Relaxed point defects in Ti5MoN6 (C2/m)

Each is one defect in a periodic cell, named by the atoms that it adds and removes. Nearby atoms may have rearranged, and its site needn't be the most stable one. Unless it was free, the lattice is the bulk crystal's, which may come from another functional.

Sn in place of one Ti atom (Mo8N48SnTi39), relaxed in r2SCAN:
96
Lattice="-3.4411 0 9.7811 10.4048 0 0.0003 -5.2024 9.0152 -0.0002" pbc="T T T"
Sn 0.011 3.025 0.012
Ti 5.199 3.036 0.012
Ti 5.195 5.97 0.013
Ti 2.577 7.567 0.034
Ti 7.731 1.424 0.069
Ti 2.699 4.532 0.1
N 8.766 0.002 1.163
N 0.876 1.515 1.228
N 6.031 1.536 1.231
N 3.447 2.915 1.159
N -1.749 3.004 1.242
N 6.109 4.511 1.217
N -1.743 6.031 1.184
N 3.463 6.091 1.213
N -4.335 7.48 1.209
N 0.842 7.478 1.219
N -1.716 8.996 1.229
N 0.892 4.537 1.251
Ti 4.315 1.523 2.43
Mo 4.287 4.487 2.401
Ti -3.404 6.02 2.445
Ti 4.324 7.551 2.426
Mo 1.826 9.008 2.398
Ti -0.87 1.427 2.483
Ti 1.849 2.999 2.493
Ti 6.915 3.012 2.454
Ti 1.784 6.044 2.468
Ti -0.879 7.496 2.459
Mo -3.477 8.99 2.531
Mo -0.901 4.571 2.605
N 5.214 0.015 3.668
N 2.659 1.551 3.707
N 7.821 1.557 3.694
N 0.037 2.948 3.668
N 5.228 2.979 3.701
N -2.694 4.496 3.71
N 2.556 4.523 3.703
N 5.219 6.036 3.663
N 0.068 6.107 3.713
N -2.537 7.446 3.707
N 2.638 7.471 3.713
N -5.26 9.004 3.712
Ti 0.904 1.467 4.828
Ti 0.83 4.516 4.841
Ti -4.282 7.565 4.825
Ti 3.455 0.011 4.854
Ti 6.062 1.467 4.941
Ti -1.716 3.054 4.886
Ti 3.485 3.069 4.909
Ti -4.263 4.518 4.946
Ti -1.718 5.928 4.892
Ti 3.487 5.955 4.896
Ti 3.471 9.002 4.871
Ti 0.843 7.557 4.951
N 1.753 0.016 6.118
N -0.852 1.54 6.094
N 4.322 1.517 6.089
N -3.47 2.951 6.114
N 1.741 2.981 6.086
N -0.746 4.494 6.079
N 4.423 4.527 6.073
N 1.751 6.031 6.121
N -3.504 6.111 6.067
N -6.072 7.49 6.082
N -0.89 7.472 6.078
N 1.817 9.005 6.058
Mo -2.538 4.58 7.196
Ti -2.575 1.428 7.288
Ti 2.645 1.519 7.349
Ti 0.058 3.001 7.332
Ti 5.127 3.019 7.297
Ti -5.214 6.031 7.311
Ti -2.551 7.489 7.316
Ti 2.631 7.553 7.339
Mo 0.076 8.98 7.305
Mo 2.705 4.488 7.376
Ti -0.028 6.013 7.35
Mo -5.24 9.006 7.421
N -1.686 3.002 8.543
N -4.328 4.531 8.544
N -1.806 0.001 8.608
N 6.095 1.54 8.563
N 0.945 1.554 8.557
N 3.516 2.916 8.625
N 0.873 4.503 8.563
N -1.686 6.03 8.604
N 3.503 6.091 8.573
N 0.901 7.443 8.583
N -4.277 7.465 8.563
N -1.726 8.996 8.552
Ti -0.766 1.417 9.701
Ti 4.274 4.529 9.693
Ti -6.027 7.568 9.738
Ti 1.734 8.963 9.738
Ti 1.749 0.023 9.765
Ti -3.438 6.063 9.77

Sn in place of one Mo atom (Mo7N48SnTi40), relaxed in r2SCAN:
96
Lattice="-3.4411 0 9.7811 10.4048 0 0.0003 -5.2024 9.0152 -0.0002" pbc="T T T"
Ti 5.232 0.025 0.002
Ti 2.606 1.425 0.004
Ti 7.808 1.469 0.024
Ti 5.193 3.068 -0.001
Ti 2.603 4.509 0.011
Ti -2.598 7.549 0.025
Ti 2.607 7.594 0.003
Ti -5.168 8.994 0.008
N 3.523 0.003 1.189
N 8.724 0 1.191
N 6.047 1.54 1.187
N 0.847 1.556 1.197
N -1.738 2.992 1.219
N 3.46 2.96 1.183
N 0.888 4.51 1.208
N 6.118 4.508 1.211
N -1.738 6.026 1.22
N 3.46 6.059 1.182
N -4.358 7.475 1.187
N 0.849 7.465 1.198
Mo 1.744 0.007 2.441
Ti -0.861 1.417 2.447
Ti 4.341 1.498 2.446
Ti 1.818 2.968 2.449
Ti 6.87 2.977 2.441
Sn -0.855 4.509 2.447
Mo 4.339 4.51 2.448
Ti -3.536 6.04 2.44
Ti 4.341 7.518 2.446
Ti -0.861 7.601 2.447
Mo 1.745 9.011 2.448
Ti 1.819 6.049 2.45
N -0.032 -0.001 3.701
N 5.169 0.004 3.702
N 2.643 1.541 3.71
N 7.839 1.553 3.693
N 0.023 2.991 3.673
N 5.23 2.961 3.708
N -2.601 4.51 3.686
N 2.567 4.508 3.684
N 0.023 6.028 3.673
N 5.23 6.058 3.709
N -2.567 7.468 3.692
N 2.645 7.474 3.71
Ti 3.462 0.024 4.895
Ti 6.084 1.427 4.889
Ti 0.883 1.47 4.871
Ti 3.501 3.066 4.892
Ti -4.312 4.509 4.889
Ti 3.501 5.952 4.893
Ti 0.885 7.549 4.868
Ti -4.321 7.591 4.89
Ti 3.457 8.995 4.889
Ti -1.753 3.002 4.988
Ti 0.952 4.509 4.973
Ti -1.752 6.018 4.988
N 1.8 0.001 6.106
N 7.002 0.003 6.108
N -0.856 1.535 6.094
N 4.332 1.549 6.087
N 1.733 2.944 6.101
N -3.496 2.957 6.091
N -0.789 4.509 6.097
N 4.4 4.51 6.1
N -3.495 6.06 6.092
N 1.732 6.075 6.101
N -6.073 7.472 6.088
N -0.857 7.48 6.093
Mo 0.022 0.005 7.337
Ti -2.578 1.531 7.336
Ti 2.626 1.49 7.338
Ti 5.223 3.016 7.313
Mo -2.577 4.507 7.327
Mo 2.626 4.51 7.334
Ti -5.182 6.003 7.314
Ti -2.578 7.491 7.337
Ti 2.626 7.526 7.337
Mo 0.015 9.011 7.332
Ti 0.02 3.007 7.363
Ti 0.02 6.011 7.363
N -1.756 0.003 8.567
N 3.446 0 8.568
N 0.918 1.548 8.588
N 6.102 1.531 8.575
N 3.517 2.945 8.574
N -1.664 2.962 8.583
N -4.36 4.509 8.575
N 0.849 4.51 8.569
N -1.665 6.055 8.581
N 3.517 6.074 8.575
N -4.302 7.484 8.576
N 0.918 7.473 8.588
Ti -3.406 3.001 9.687
Ti 4.299 4.509 9.704
Ti -3.405 6.017 9.687
Ti 1.752 5.951 9.78

Sn in place of one N atom (Mo8N47SnTi40), relaxed in r2SCAN:
96
Lattice="-3.4411 0 9.7811 10.4048 0 0.0003 -5.2024 9.0152 -0.0002" pbc="T T T"
Ti 5.256 -0.001 0.028
Ti 7.773 1.473 -0.001
Ti 5.186 3.062 0.03
Ti -2.565 4.529 0.067
Ti 5.186 5.944 0.051
Sn 0.881 1.506 1.242
N 6.042 1.549 1.208
N -1.781 2.98 1.212
N 3.488 2.999 1.19
N 6.14 4.518 1.182
N 0.889 4.564 1.218
N 3.457 6.035 1.218
N -1.748 6.079 1.183
N -4.337 7.451 1.243
N 0.845 7.478 1.197
N -1.696 9.001 1.219
N 3.479 8.982 1.159
Ti 4.337 1.482 2.444
Ti 6.867 3.041 2.432
Ti 1.738 6.071 2.432
Ti -0.872 7.46 2.444
Ti 4.338 7.523 2.441
Mo 6.94 0.009 2.453
Ti -1.182 1.424 2.514
Ti 1.947 3.258 2.545
Mo -0.925 4.542 2.505
Mo 4.434 4.528 2.476
Ti -3.424 5.962 2.464
Mo -3.357 8.87 2.762
N 2.678 1.592 3.718
N 5.214 2.946 3.723
N 0.039 3.004 3.7
N -2.673 4.471 3.72
N 0.079 6.032 3.713
N 5.241 6.085 3.712
N 2.64 7.486 3.715
N -5.277 9.001 3.717
N -0.038 9.003 3.696
N 7.734 1.567 3.775
N 2.64 4.616 3.756
N -2.487 7.308 3.755
Ti 0.897 1.463 4.804
Ti -1.762 8.983 4.844
Ti 6.065 1.473 4.907
Ti -1.688 3.053 4.867
Ti 6.07 4.509 4.857
Ti -1.672 5.929 4.854
Ti 3.469 5.984 4.947
Ti -4.27 7.534 4.86
Ti 0.871 7.555 4.886
Ti -6.908 8.997 4.944
Ti 3.474 3.049 4.963
Ti 0.943 4.499 4.983
N 6.988 0.003 6.066
N -0.861 1.549 6.064
N 4.352 1.518 6.124
N 1.739 2.934 6.071
N -3.474 2.991 6.117
N -0.837 4.48 6.118
N 4.432 4.533 6.077
N -3.461 6.036 6.113
N 1.716 6.07 6.099
N -6.068 7.501 6.114
N -0.861 7.462 6.106
N -3.404 9.013 6.107
Ti -2.587 1.481 7.312
Ti 2.61 1.516 7.307
Ti 0.08 2.965 7.292
Ti 5.201 3.073 7.33
Mo 2.652 4.51 7.282
Ti -5.206 6.028 7.326
Ti 0.018 5.968 7.339
Ti -2.569 7.506 7.347
Ti 2.552 7.512 7.314
Mo 0.024 0.028 7.353
Mo -2.619 4.53 7.434
Mo 0.09 8.985 7.371
N 3.472 0.002 8.545
N 6.085 1.604 8.541
N -1.649 2.951 8.528
N -4.457 4.6 8.54
N -6.991 8.985 8.534
N 1.058 1.554 8.551
N 3.52 2.987 8.583
N 0.872 4.48 8.556
N -1.674 6.07 8.579
N 3.492 6.061 8.578
N 0.873 7.33 8.556
N -4.285 7.489 8.571
Ti -0.651 1.418 9.494
Ti 1.586 8.912 9.516
Ti -3.459 3.22 9.567
Ti -0.863 4.518 9.74
Ti -3.422 5.977 9.724
Ti -6.034 7.575 9.748
Ti -0.853 7.531 9.764
